Relaxed point defects in In2Se5 (C2)

Each is one defect in a periodic cell, named by the atoms that it adds and removes. Nearby atoms may have rearranged, and its site needn't be the most stable one. Unless it was free, the lattice is the bulk crystal's, which may come from another functional.

One In vacancy (In15Se40, charge -1), loosely relaxed in r2SCAN+rVV10:
55
Lattice="5.1959 -8.0966 -7.7003 -5.1959 -8.0966 7.7003 -12.7302 0 0.1184" pbc="T T T"
Se 3.736 -7.63 -6.12
Se 0.848 -10.006 -4.825
Se -4.916 -8.519 -4.716
Se 0.956 -5.873 -4.671
In -1.909 -9.897 -4.567
In -1.718 -5.97 -4.584
Se -8.368 -6.715 -3.717
In -5.639 -6.472 -3.386
In 0.608 -12.009 -3.182
In 0.834 -8.002 -3.103
Se -2.071 -12.053 -2.994
In -5.931 -10.197 -3.04
Se -8.511 -10.262 -2.896
Se -2.085 -3.953 -2.937
In 0.606 -3.895 -2.935
Se -1.83 -7.949 -2.836
Se -4.821 -6.27 -0.949
Se -10.891 -12.184 -0.847
Se -4.694 -10.274 -0.771
Se -10.869 -8.156 -0.667
Se -4.671 -2.263 -0.65
Se -4.619 -14.431 -0.634
Se -11.091 -4.041 -0.517
Se -12.623 -13.624 -0.024
Se -12.589 -9.7 0.031
Se -6.465 -7.772 -0.041
Se -6.317 -11.795 0.113
Se -12.726 -5.701 0.117
Se -6.412 -3.761 0.114
Se -6.374 -15.889 0.158
Se -1.635 -12.109 0.591
Se -1.654 -8.294 0.722
Se -12.859 -1.145 0.748
Se -8.107 -10.335 0.801
Se -8.199 -6.291 0.786
Se -1.785 -4.331 0.812
Se -8.126 -2.257 0.848
Se -8.08 -14.338 0.877
In -13.319 -12.318 3.02
Se -10.636 -12.281 2.982
Se -4.348 -6.091 3.013
In -7.037 -5.969 3.026
In -6.997 -10.024 3.057
Se -4.31 -9.978 3.09
Se -10.686 -8.282 3.144
Se -10.737 -4.282 3.123
In -13.376 -8.282 3.169
In -13.446 -4.161 3.244
Se -13.653 -10.403 4.794
In -10.948 -10.338 4.761
Se -7.357 -8.022 4.75
In -4.702 -7.98 4.822
In -11.014 -6.226 4.821
Se -13.703 -6.321 4.864
Se -16.256 -8.217 7.21

One In vacancy (In15Se40, charge -3), loosely relaxed in r2SCAN+rVV10:
55
Lattice="5.1959 -8.0966 -7.7003 -5.1959 -8.0966 7.7003 -12.7302 0 0.1184" pbc="T T T"
Se 3.447 -8.004 -7.002
Se 0.919 -10.158 -4.696
Se -5.022 -8.24 -4.708
Se 0.962 -5.99 -4.651
In -1.79 -10.025 -4.554
In -1.719 -6.075 -4.566
In -5.847 -6.336 -3.177
In -5.931 -9.997 -3.103
In 0.898 -8.077 -3.055
Se -2.097 -12.133 -2.954
In 0.603 -12.127 -2.957
Se -8.417 -6.272 -2.957
Se -2.078 -4.02 -2.953
Se -8.497 -10.135 -2.898
In 0.605 -3.979 -2.916
Se -1.809 -8.061 -2.837
Se -4.663 -6.205 -0.854
Se -4.68 -10.246 -0.831
Se -4.616 -14.311 -0.731
Se -4.603 -2.144 -0.709
Se -10.996 -12.29 -0.613
Se -10.926 -8.31 -0.57
Se -11 -4.239 -0.551
Se -6.311 -11.764 0.044
Se -6.327 -7.691 0.021
Se -6.314 -15.819 0.08
Se -0.156 -13.954 0.06
Se -12.643 -9.884 0.097
Se -12.736 -5.766 0.147
Se -6.318 -3.687 0.066
Se -0.104 -1.483 0.07
Se -1.717 -8.335 0.727
Se -8.09 -6.186 0.746
Se -1.759 -12.281 0.759
Se -8.094 -10.307 0.767
Se -1.769 -4.312 0.778
Se -8.048 -2.189 0.85
Se -8.042 -14.319 0.858
Se -10.695 -12.226 3.041
In -6.975 -10.085 3.027
Se -4.323 -6.064 3.031
In -7.005 -6.025 3.033
Se -4.286 -10.09 3.075
In -13.362 -8.165 3.118
Se -10.669 -8.154 3.118
Se -10.722 -4.101 3.061
In -13.412 -12.359 3.201
In -13.435 -3.975 3.193
In -10.98 -10.234 4.733
Se -7.301 -8.078 4.701
In -11.027 -6.055 4.743
Se -13.653 -10.203 4.789
In -4.62 -8.043 4.752
Se -13.695 -6.165 4.787
Se -16.222 -8.163 7.133

One In vacancy (In15Se40, charge -2, atomic moments summing to 0.6 μB), loosely relaxed in r2SCAN+rVV10:
55
Lattice="5.1959 -8.0966 -7.7003 -5.1959 -8.0966 7.7003 -12.7302 0 0.1184" pbc="T T T"
Se 3.654 -7.899 -6.599
Se 0.833 -10.019 -4.781
Se -4.982 -8.432 -4.658
Se 0.951 -5.876 -4.716
In -1.732 -5.946 -4.561
In -1.93 -9.869 -4.533
Se -8.45 -6.494 -3.231
In -5.843 -6.471 -3.206
In 0.593 -11.977 -3.077
In 0.876 -7.97 -3.121
In -5.967 -10.165 -3.048
In 0.646 -3.886 -2.983
Se -2.091 -12.028 -2.949
Se -8.542 -10.275 -2.919
Se -2.043 -3.908 -2.925
Se -1.811 -7.919 -2.816
Se -4.758 -6.272 -0.853
Se -10.915 -12.28 -0.768
Se -4.734 -10.284 -0.768
Se -4.645 -14.387 -0.658
Se -10.857 -8.202 -0.674
Se -4.665 -2.212 -0.658
Se -11.014 -4.103 -0.584
Se -12.561 -9.762 0.023
Se -12.675 -13.781 0.068
Se -6.36 -11.795 0.123
Se -6.419 -7.744 0.051
Se -12.683 -5.716 0.077
Se -6.386 -3.726 0.127
Se -6.378 -15.859 0.157
Se -12.853 -1.353 0.346
Se -1.617 -12.188 0.679
Se -1.635 -8.323 0.689
Se -8.14 -10.33 0.829
Se -8.168 -6.239 0.799
Se -1.738 -4.329 0.758
Se -8.095 -14.336 0.901
Se -8.118 -2.232 0.865
Se -4.298 -9.974 3.034
Se -4.345 -5.987 2.992
In -7.032 -5.916 3.044
Se -10.652 -12.335 3.052
In -6.987 -9.984 3.054
In -13.345 -8.298 3.126
Se -10.653 -8.287 3.136
Se -10.722 -4.253 3.11
In -13.367 -12.415 3.155
In -13.436 -4.145 3.207
In -10.96 -10.359 4.75
Se -7.296 -7.983 4.745
In -4.625 -7.936 4.725
Se -13.651 -10.336 4.794
Se -13.696 -6.314 4.801
In -11.015 -6.217 4.783
Se -16.186 -8.213 7.089

One Se vacancy (In16Se39, charge +2), loosely relaxed in r2SCAN+rVV10:
55
Lattice="5.1959 -8.0966 -7.7003 -5.1959 -8.0966 7.7003 -12.7302 0 0.1184" pbc="T T T"
Se 4.059 -7.973 -7.312
Se 0.958 -6.057 -4.765
In -1.81 -10.059 -4.678
In -7.919 -8.096 -4.68
In -1.764 -6.039 -4.715
Se 0.904 -10.2 -4.581
Se -5.281 -8.119 -4.555
In 0.639 -8.051 -3.068
Se -8.373 -6.079 -3.061
In 0.623 -4.07 -3.06
Se -2.247 -12.121 -3.027
Se -8.433 -10.064 -3.009
Se -2.025 -8.053 -2.996
Se -2.039 -4.066 -3.003
In 0.395 -12.14 -2.867
In -5.716 -10.138 -2.904
In -5.662 -6.046 -2.901
Se -4.605 -14.37 -0.635
Se -4.591 -10.312 -0.635
Se -11.013 -8.018 -0.619
Se -4.614 -6.236 -0.607
Se -11.04 -4.224 -0.602
Se -4.618 -2.197 -0.634
Se -11.603 -12.442 -0.282
Se 0.001 -6.009 -0.009
Se -0.008 -2.368 -0.003
Se -6.369 -15.88 0.061
Se -6.354 -11.823 0.054
Se -12.716 -9.66 0.11
Se -6.36 -7.771 0.055
Se -6.376 -3.706 0.066
Se -1.126 -12.415 0.385
Se -8.127 -14.358 0.746
Se -8.123 -10.32 0.733
Se -1.698 -8.036 0.717
Se -8.125 -6.264 0.723
Se -1.702 -4.242 0.714
Se -8.138 -2.198 0.762
In -13.12 -12.164 2.973
In -7.007 -10.119 3.004
In -7.062 -6.029 3.008
Se -10.477 -12.134 3.137
Se -4.288 -10.037 3.119
Se -10.701 -8.078 3.107
Se -10.686 -4.09 3.112
In -13.368 -8.078 3.179
Se -4.354 -6.062 3.17
In -13.349 -4.093 3.162
Se -13.635 -10.227 4.69
Se -7.447 -8.108 4.66
In -10.922 -10.081 4.792
In -4.81 -8.074 4.794
In -10.966 -6.064 4.824
Se -13.687 -6.079 4.87
Se -16.802 -7.984 7.434

One Se vacancy (In16Se39, charge -2), loosely relaxed in r2SCAN+rVV10:
55
Lattice="5.1959 -8.0966 -7.7003 -5.1959 -8.0966 7.7003 -12.7302 0 0.1184" pbc="T T T"
Se 3.46 -8.255 -7.024
In -8.164 -8.078 -4.66
Se 0.875 -10.169 -4.613
In -1.784 -10.131 -4.626
Se -5.453 -8.09 -4.648
In -1.768 -6.072 -4.639
Se 0.898 -6.113 -4.639
Se -2.128 -12.17 -2.955
Se -8.452 -10.115 -2.975
In -5.789 -10.096 -2.984
Se -2.112 -8.112 -2.973
Se -8.433 -6.061 -2.976
In -5.768 -6.048 -2.974
Se -2.073 -4.072 -2.963
In 0.586 -12.173 -2.868
In 0.598 -8.141 -2.913
In 0.632 -4.073 -2.936
Se -4.622 -14.31 -0.692
Se -4.62 -10.256 -0.73
Se -4.62 -6.22 -0.715
Se -4.618 -2.174 -0.687
Se -10.999 -12.025 -0.56
Se -10.976 -8.102 -0.596
Se -11.004 -4.235 -0.576
Se -6.349 -11.755 0.045
Se -0.001 -10.266 -0.005
Se -6.344 -7.735 0.05
Se -0.014 -6.054 0
Se -0.01 -1.78 0.002
Se -6.357 -15.821 0.051
Se -6.35 -3.691 0.051
Se -1.725 -12.024 0.675
Se -1.763 -8.115 0.712
Se -1.758 -4.248 0.706
Se -8.101 -14.315 0.791
Se -8.084 -10.257 0.815
Se -8.083 -6.237 0.811
Se -8.1 -2.195 0.796
In -13.313 -12.158 2.987
In -13.334 -8.131 3.028
Se -10.598 -12.148 3.065
In -6.939 -10.113 3.08
Se -4.274 -10.126 3.094
Se -10.623 -8.099 3.075
In -6.957 -6.067 3.08
Se -4.29 -6.078 3.096
In -13.372 -4.062 3.052
Se -10.665 -4.062 3.064
Se -13.599 -10.157 4.731
In -10.939 -10.111 4.737
Se -7.288 -8.112 4.747
In -10.963 -6.059 4.741
In -4.575 -8.094 4.776
Se -13.627 -6.107 4.754
Se -16.217 -8.257 7.151

One Se vacancy (In16Se39, charge -4), relaxed in r2SCAN+rVV10:
55
Lattice="5.1959 -8.0966 -7.7003 -5.1959 -8.0966 7.7003 -12.7302 0 0.1184" pbc="T T T"
Se 3.394 -8.41 -7.052
In -8.107 -7.487 -4.759
In -1.787 -10.23 -4.671
Se 0.91 -10.238 -4.698
Se 0.721 -6.222 -4.736
Se -5.37 -7.846 -4.563
In -1.964 -6.094 -4.472
In 1.906 -4.253 -3.259
Se -8.442 -9.796 -3.051
Se -2.041 -12.284 -3.013
In 0.656 -12.251 -3.027
In -5.785 -9.797 -3.004
In 0.579 -8.174 -3.034
Se -2.095 -8.288 -2.941
Se -2.406 -4.201 -2.846
In -6.538 -5.95 -2.332
Se -4.574 -2.012 -0.884
Se -4.645 -10.306 -0.756
Se -4.604 -14.268 -0.747
Se -10.979 -12.325 -0.627
Se -11.035 -8.248 -0.642
Se -4.437 -6.331 -0.614
Se -10.983 -4.317 -0.546
Se -0.071 -13.798 -0.112
Se -6.317 -15.793 0.004
Se -6.389 -11.784 0.026
Se -0.053 -5.735 -0.013
Se -6.153 -3.601 -0.028
Se -0.04 -1.772 -0.005
Se -12.753 -9.821 0.169
Se -6.137 -7.806 0.173
Se -1.718 -12.242 0.618
Se -7.948 -6.235 0.735
Se -1.78 -4.207 0.742
Se -8.012 -2.219 0.714
Se -8.064 -14.363 0.829
Se -1.774 -8.326 0.75
Se -8.086 -10.321 0.891
Se -4.353 -10.28 3.042
Se -10.659 -7.976 3.021
In -6.918 -6.249 3.043
Se -11.001 -12.242 3.142
In -13.364 -7.948 3.13
Se -4.223 -6.24 3.095
Se -10.618 -3.867 3.091
In -13.303 -3.736 3.059
In -6.996 -10.421 3.227
In -13.625 -12.723 3.254
In -11.093 -10.112 4.584
Se -7.258 -8.237 4.738
In -10.945 -5.919 4.69
Se -13.605 -5.833 4.712
In -4.563 -8.297 4.753
Se -13.659 -9.788 4.896
Se -16.192 -8.347 7.15

One Se vacancy (In16Se39, charge +1, atomic moments summing to 0.6 μB), loosely relaxed in r2SCAN+rVV10:
55
Lattice="5.1959 -8.0966 -7.7003 -5.1959 -8.0966 7.7003 -12.7302 0 0.1184" pbc="T T T"
Se 3.704 -8.18 -7.119
In -1.796 -10.068 -4.672
In -1.753 -6.021 -4.688
Se 0.956 -6.041 -4.741
Se 0.906 -10.208 -4.555
In -8.038 -8.074 -4.634
Se -5.368 -8.103 -4.584
Se -2.243 -12.126 -3.027
Se -2.022 -8.056 -2.995
In 0.655 -8.036 -3.044
Se -8.391 -6.036 -3.017
Se -2.026 -4.046 -2.98
In 0.649 -4.025 -3.029
Se -8.437 -10.075 -2.948
In -5.737 -10.113 -2.917
In -5.696 -6.046 -2.914
In 0.404 -12.156 -2.839
Se -4.614 -14.363 -0.654
Se -4.592 -10.302 -0.656
Se -10.974 -8.14 -0.626
Se -4.615 -6.228 -0.63
Se -10.975 -4.219 -0.624
Se -4.631 -2.179 -0.642
Se -11.616 -12.711 -0.3
Se -6.351 -11.803 0.05
Se -6.355 -7.763 0.048
Se -0.009 -1.97 -0.003
Se -6.374 -15.859 0.065
Se -12.707 -9.634 0.107
Se -12.721 -5.764 0.111
Se -6.377 -3.698 0.061
Se -1.115 -12.697 0.4
Se -1.723 -8.158 0.717
Se -8.118 -6.261 0.737
Se -1.759 -4.256 0.739
Se -8.121 -14.342 0.776
Se -8.113 -10.307 0.751
Se -8.135 -2.192 0.769
In -13.132 -12.163 2.942
In -6.985 -10.11 3.018
In -7.036 -6.044 3.018
Se -10.483 -12.128 3.136
Se -4.286 -10.057 3.061
Se -10.7 -8.063 3.105
In -13.378 -8.047 3.149
Se -4.34 -6.035 3.124
Se -10.697 -4.063 3.098
In -13.374 -4.041 3.138
Se -13.633 -10.218 4.659
Se -7.365 -8.105 4.687
In -10.932 -10.073 4.779
In -4.695 -8.063 4.751
In -10.978 -6.036 4.806
Se -13.685 -6.056 4.852
Se -16.477 -8.166 7.257

One Se vacancy (In16Se39, charge -1, atomic moments summing to 0.6 μB), relaxed in r2SCAN+rVV10:
55
Lattice="5.1959 -8.0966 -7.7003 -5.1959 -8.0966 7.7003 -12.7302 0 0.1184" pbc="T T T"
Se 3.487 -8.274 -7.009
In -1.784 -10.118 -4.656
In -1.764 -6.055 -4.657
Se 0.917 -6.09 -4.683
Se 0.889 -10.195 -4.588
In -8.151 -8.083 -4.626
Se -5.454 -8.103 -4.632
Se -2.179 -12.166 -3.006
Se -2.078 -8.102 -2.99
In 0.616 -8.095 -2.972
In -5.746 -6.054 -2.956
Se -8.419 -6.036 -2.985
Se -2.05 -4.063 -2.968
In 0.642 -4.045 -2.985
In 0.512 -12.166 -2.85
Se -8.45 -10.115 -2.915
In -5.773 -10.096 -2.942
Se -4.615 -14.328 -0.672
Se -4.603 -10.304 -0.694
Se -4.612 -6.244 -0.693
Se -4.617 -2.181 -0.671
Se -10.986 -8.144 -0.609
Se -10.988 -4.26 -0.607
Se -11.291 -12.255 -0.42
Se -6.353 -11.8 0.045
Se -0.002 -9.866 0
Se -6.345 -7.76 0.042
Se -0.01 -5.841 0.001
Se -6.349 -3.704 0.046
Se -0.012 -1.756 0.005
Se -6.361 -15.835 0.058
Se -1.436 -12.251 0.535
Se -1.756 -8.161 0.729
Se -1.773 -4.275 0.741
Se -8.114 -14.335 0.787
Se -8.103 -10.299 0.78
Se -8.088 -6.259 0.777
Se -8.103 -2.208 0.773
In -13.243 -12.145 2.966
In -6.954 -10.123 3.039
Se -4.275 -10.129 3.032
In -6.974 -6.077 3.05
Se -10.548 -12.14 3.104
In -13.346 -8.078 3.085
Se -10.651 -8.078 3.093
Se -4.301 -6.061 3.102
In -13.38 -4.036 3.105
Se -10.686 -4.049 3.08
Se -13.609 -10.175 4.705
Se -7.286 -8.125 4.722
In -4.589 -8.103 4.743
In -10.935 -10.094 4.757
Se -13.646 -6.08 4.807
In -10.966 -6.038 4.771
Se -16.252 -8.27 7.14

One Se vacancy (In16Se39, charge -3, atomic moments summing to 0.6 μB), loosely relaxed in r2SCAN+rVV10:
55
Lattice="5.1959 -8.0966 -7.7003 -5.1959 -8.0966 7.7003 -12.7302 0 0.1184" pbc="T T T"
Se 3.425 -8.256 -6.859
Se 0.866 -6.394 -4.912
Se 0.914 -10.303 -4.678
In -1.775 -10.237 -4.657
Se -5.445 -7.926 -4.59
In -1.788 -6.154 -4.625
In -8.284 -7.542 -4.351
In 1.353 -4.277 -3.303
In 0.638 -8.222 -3.056
Se -2.077 -12.273 -2.977
In -5.797 -9.905 -3.028
Se -2.05 -8.237 -2.982
In 0.616 -12.252 -2.942
Se -8.453 -9.989 -2.91
Se -1.712 -4.207 -2.944
In -6.335 -6.056 -2.624
Se -4.569 -2.16 -0.855
Se -4.601 -14.315 -0.799
Se -4.661 -10.29 -0.757
Se -10.996 -8.228 -0.665
Se -4.552 -6.311 -0.661
Se -10.989 -12.326 -0.561
Se -10.988 -4.269 -0.606
Se -6.312 -15.851 -0.055
Se -0.099 -13.747 0.049
Se -6.353 -11.821 0.018
Se -6.247 -3.685 -0.033
Se -12.733 -9.816 0.135
Se -6.259 -7.808 0.129
Se -12.723 -5.706 0.124
Se -12.788 -1.605 0.218
Se -1.713 -12.12 0.711
Se -1.756 -8.294 0.677
Se -1.77 -4.218 0.733
Se -8.025 -2.211 0.738
Se -8.058 -14.403 0.765
Se -8.029 -6.245 0.775
Se -8.107 -10.398 0.886
Se -4.236 -10.115 2.936
Se -10.664 -8.036 3.003
Se -10.639 -3.924 3.046
In -6.872 -10.304 3.112
In -13.367 -7.97 3.057
In -6.934 -6.208 3.056
Se -4.255 -6.174 3.083
In -13.338 -3.807 3.071
Se -11.057 -12.222 3.185
In -13.85 -12.312 3.477
In -11.074 -10.091 4.639
Se -7.234 -8.234 4.728
In -4.531 -8.222 4.747
In -10.96 -5.969 4.651
Se -13.621 -5.914 4.701
Se -13.665 -9.794 4.879
Se -16.226 -8.215 7.179

One interstitial In atom (In17Se40, charge +1), loosely relaxed in r2SCAN+rVV10:
57
Lattice="5.1959 -8.0966 -7.7003 -5.1959 -8.0966 7.7003 -12.7302 0 0.1184" pbc="T T T"
Se -1.957 -7.97 -7.428
Se 3.466 -8.064 -6.924
In -1.719 -10.227 -4.974
Se 1.009 -10.175 -4.792
Se 0.867 -6.085 -4.713
In -1.851 -6.137 -4.585
In -8.185 -7.975 -4.49
Se -5.552 -7.949 -4.526
Se -2.099 -12.093 -3.08
Se -1.995 -8.311 -3.138
In 0.623 -8.159 -3.123
In 0.545 -12.023 -2.999
In 0.594 -4.126 -2.956
Se -8.5 -10.065 -2.871
In -5.776 -10.003 -2.926
Se -2.084 -4.128 -2.86
Se -8.538 -5.976 -2.806
In -5.866 -5.987 -2.678
Se -4.207 -7.026 -1.076
Se -4.572 -14.09 -0.687
Se -10.987 -12.154 -0.652
Se -4.659 -10.298 -0.651
Se -11.061 -8.103 -0.651
Se -10.982 -4.299 -0.585
Se -4.668 -1.848 -0.574
Se -5.956 -12.205 -0.108
Se -12.546 -6.014 0.041
Se -12.722 -13.657 0.132
Se -5.996 -3.769 0.092
Se -12.765 -9.804 0.177
Se -12.684 -1.385 0.153
Se -6.808 -8.278 0.287
In -3.905 -5.179 0.604
Se -1.574 -4.059 0.697
Se -1.682 -12.086 0.794
Se -1.743 -8.292 0.826
Se -8.035 -6.24 0.783
Se -8.303 -10.064 0.921
Se -8.587 -1.682 0.872
Se -8.385 -14.121 0.972
Se -4.358 -10.208 3.036
In -7.068 -10.256 3.118
Se -10.703 -8.041 3.13
In -7.078 -6.128 3.12
Se -4.337 -6.1 3.129
Se -10.709 -3.985 3.127
In -13.336 -12.047 3.224
In -13.38 -8.032 3.225
In -13.382 -3.996 3.204
Se -10.655 -12.1 3.3
In -4.657 -8.266 4.739
Se -7.312 -8.16 4.768
In -10.981 -6.015 4.803
Se -13.689 -10.057 4.9
In -10.993 -9.995 4.86
Se -13.691 -6.002 4.867
Se -16.189 -7.964 7.064

One interstitial In atom (In17Se40, charge +3), relaxed in r2SCAN+rVV10:
57
Lattice="5.1959 -8.0966 -7.7003 -5.1959 -8.0966 7.7003 -12.7302 0 0.1184" pbc="T T T"
Se 3.701 -8.193 -7.037
Se 0.828 -10.015 -4.679
Se 0.868 -5.918 -4.694
In -1.928 -10.013 -4.643
In -8.066 -8.193 -4.519
Se -5.409 -8.212 -4.531
In -1.839 -5.887 -4.509
In 0.654 -12.139 -3.084
In 0.604 -7.889 -3.035
Se -8.429 -6.128 -2.962
In 0.654 -3.904 -2.986
Se -2.006 -12.051 -2.93
Se -8.5 -10.205 -2.889
Se -2.044 -8.028 -2.931
In -5.721 -6.144 -2.887
In -5.772 -10.203 -2.837
Se -2.026 -3.899 -2.801
Se -10.748 -12.162 -0.79
Se -10.889 -8.013 -0.67
Se -4.65 -6.273 -0.591
Se -10.871 -4.204 -0.621
Se -5.15 -2.012 -0.622
Se -4.806 -14.342 -0.47
Se -4.736 -10.205 -0.518
Se -12.353 -6.056 -0.055
Se -12.418 -13.653 -0.007
Se -12.648 -9.859 0.104
Se -6.339 -7.854 0.111
Se -12.381 -1.852 0.067
Se -6.663 -15.689 0.245
Se -6.511 -11.743 0.205
Se -6.707 -4.046 0.223
Se -1.455 -12.11 0.572
Se -1.62 -8.324 0.667
In -2.988 -2.24 0.683
Se -8.19 -10.157 0.938
Se -8.113 -6.176 0.874
Se -1.776 -4.465 0.867
Se -8.332 -2.408 0.888
Se -8.289 -14.087 0.99
Se -4.275 -10.023 3.036
Se -4.303 -6.069 2.987
Se -10.536 -12.299 3.06
In -13.241 -12.21 3.08
In -13.279 -8.162 3.097
Se -10.56 -8.097 3.082
In -6.96 -9.995 3.157
In -6.991 -6.029 3.166
In -13.299 -4.165 3.208
Se -10.638 -4.153 3.216
In -10.83 -10.209 4.572
Se -13.531 -10.217 4.735
In -4.527 -8.007 4.739
Se -13.662 -6.221 4.821
Se -7.221 -8.022 4.879
In -10.968 -6.168 4.881
Se -15.993 -8.349 7.058

One interstitial In atom (In17Se40, charge -1), loosely relaxed in r2SCAN+rVV10:
57
Lattice="5.1959 -8.0966 -7.7003 -5.1959 -8.0966 7.7003 -12.7302 0 0.1184" pbc="T T T"
Se 3.377 -8.451 -6.991
Se 0.722 -9.147 -5.14
Se -5.467 -8.207 -4.656
In -8.172 -8.267 -4.628
In -1.858 -5.861 -4.57
In -1.673 -9.851 -4.519
Se 0.805 -5.835 -4.515
Se -8.269 -10.437 -3.105
In -5.614 -10.254 -3.01
Se -1.671 -11.922 -2.895
Se -8.534 -6.33 -2.872
In -5.845 -6.263 -2.876
Se -2.166 -3.817 -2.918
In 0.509 -3.739 -2.95
Se -2.199 -7.881 -2.849
In 1.232 -11.653 -2.507
In 0.459 -7.545 -2.526
Se -10.896 -9.284 -1.076
Se -10.728 -4.094 -0.817
Se -4.663 -10.275 -0.651
Se -4.75 -2.072 -0.657
Se -4.729 -14.369 -0.645
Se -4.724 -6.287 -0.613
Se -12.057 -5.977 -0.221
Se -10.991 -12.686 -0.105
Se -0.002 -1.76 -0.098
Se -6.551 -15.767 0.06
Se -0.133 -14.126 0.145
Se -6.41 -11.743 0.115
Se -6.516 -7.731 0.099
Se -12.808 -10.235 0.236
Se -6.431 -3.588 0.18
Se -1.549 -8.377 0.554
Se -1.881 -4.191 0.728
Se -8.205 -14.241 0.866
Se -1.875 -12.539 0.857
Se -8.176 -10.293 0.854
Se -8.164 -6.201 0.914
Se -8.174 -2.155 0.989
In -3.584 -3.513 2.507
Se -4.323 -6.285 2.602
In -13.005 -4.287 2.78
Se -4.365 -9.955 2.986
Se -10.57 -8.312 3.032
In -13.258 -8.235 2.978
In -7.049 -9.849 3.096
In -6.852 -5.784 3.089
Se -10.37 -4.232 3.051
In -13.463 -12.331 3.225
Se -10.768 -12.331 3.185
In -4.549 -7.869 4.64
Se -13.53 -6.177 4.587
Se -13.705 -10.187 4.735
In -10.846 -6.258 4.694
In -11.021 -10.253 4.763
Se -7.242 -7.85 4.784
Se -16.245 -8.232 7.069

One interstitial In atom (In17Se40, charge +2, atomic moments summing to 0.7 μB), loosely relaxed in r2SCAN+rVV10:
57
Lattice="5.1959 -8.0966 -7.7003 -5.1959 -8.0966 7.7003 -12.7302 0 0.1184" pbc="T T T"
Se 3.619 -8.251 -7.03
In -1.848 -9.914 -4.594
Se -5.427 -8.24 -4.568
Se 0.859 -5.928 -4.613
Se 0.838 -9.826 -4.516
In -8.1 -8.249 -4.545
In -1.84 -5.84 -4.506
In 0.652 -3.782 -3.088
In 0.656 -12.017 -3.048
Se -8.446 -10.318 -2.963
Se -2.01 -11.983 -2.905
In -5.74 -10.264 -2.901
Se -2.106 -7.94 -2.881
Se -8.451 -6.209 -2.938
In -5.753 -6.204 -2.898
Se -2.024 -3.81 -2.843
In 0.514 -7.529 -2.577
Se -10.856 -12.276 -0.705
Se -10.71 -8.655 -0.739
Se -10.808 -4.037 -0.749
Se -4.696 -10.211 -0.581
Se -4.685 -6.201 -0.598
Se -5.157 -2.022 -0.627
Se -4.794 -14.406 -0.454
Se -12.138 -5.924 -0.137
Se -12.555 -13.789 0.009
Se -12.416 -1.884 0.01
Se -12.603 -9.943 0.072
Se -6.375 -7.777 0.123
Se -6.433 -11.732 0.189
Se -6.705 -3.935 0.226
Se -6.68 -15.716 0.259
Se -1.654 -12.41 0.628
Se -1.463 -8.22 0.593
Se -1.751 -4.406 0.765
Se -8.148 -10.188 0.905
Se -8.141 -6.192 0.891
In -3.105 -2.275 0.909
Se -8.28 -14.091 0.993
Se -8.338 -2.345 0.98
Se -10.601 -12.366 3.036
Se -4.275 -9.893 2.971
Se -4.285 -5.953 3.001
In -13.321 -12.293 3.055
In -6.963 -9.89 3.128
In -13.235 -8.206 3.055
Se -10.523 -8.167 3.116
In -13.251 -4.246 3.103
In -6.976 -5.915 3.151
Se -10.581 -4.245 3.184
In -10.875 -10.292 4.568
Se -13.567 -10.258 4.691
In -4.522 -7.906 4.736
Se -13.639 -6.257 4.779
Se -7.211 -7.933 4.854
In -10.949 -6.22 4.894
Se -16.009 -8.366 7.04

One interstitial Se atom (In16Se41, charge +2), loosely relaxed in r2SCAN+rVV10:
57
Lattice="5.1959 -8.0966 -7.7003 -5.1959 -8.0966 7.7003 -12.7302 0 0.1184" pbc="T T T"
Se 3.342 -8.104 -6.925
In -1.726 -10.23 -4.674
Se -5.411 -7.987 -4.703
In -1.843 -6.12 -4.747
Se 0.858 -6.122 -4.717
Se 0.967 -10.24 -4.599
In -8.094 -8.043 -4.603
In -5.666 -10.03 -3.051
Se -2.109 -8.159 -3.081
In 0.581 -8.129 -3.047
Se -8.421 -6.017 -2.964
In -5.727 -5.967 -2.994
Se -2.193 -4.131 -3.034
In 0.49 -4.137 -3.033
In 0.66 -12.261 -2.876
Se -2.034 -12.192 -2.923
Se -8.349 -10.044 -2.943
Se -4.495 -10.033 -0.782
Se -4.513 -6.114 -0.764
Se -10.591 -11.839 -0.68
Se -4.658 -14.471 -0.644
Se -11.032 -8.155 -0.627
Se -4.631 -2.058 -0.611
Se -11.276 -4.146 -0.526
Se -0.001 -2.179 -0.055
Se -6.222 -11.523 -0.028
Se -6.18 -7.701 -0.001
Se -0.645 -14.267 0.063
Se -12.688 -9.722 0.145
Se -0.263 -5.932 0.101
Se -6.393 -3.906 0.095
Se -10.275 -13.934 0.368
Se -7.876 -14.088 0.502
Se -1.877 -12.359 0.744
Se -7.967 -10.049 0.723
Se -1.778 -8.265 0.753
Se -7.93 -6.107 0.76
Se -8.108 -2.332 0.786
Se -1.946 -4.403 0.871
In -13.345 -12.046 3.081
Se -10.663 -11.993 3.11
Se -4.33 -10.194 3.071
In -7.024 -10.133 3.082
Se -10.663 -8.056 3.122
In -13.35 -8.029 3.146
In -6.939 -6.125 3.127
In -13.33 -3.999 3.123
Se -10.629 -4.044 3.075
Se -4.25 -6.196 3.165
Se -13.699 -10.081 4.791
In -11.016 -10.042 4.816
Se -7.323 -8.156 4.776
In -4.63 -8.215 4.792
Se -13.635 -6.033 4.803
In -10.956 -6.017 4.791
Se -16.307 -8.634 7.189
Se -11.362 -8.184 7.608
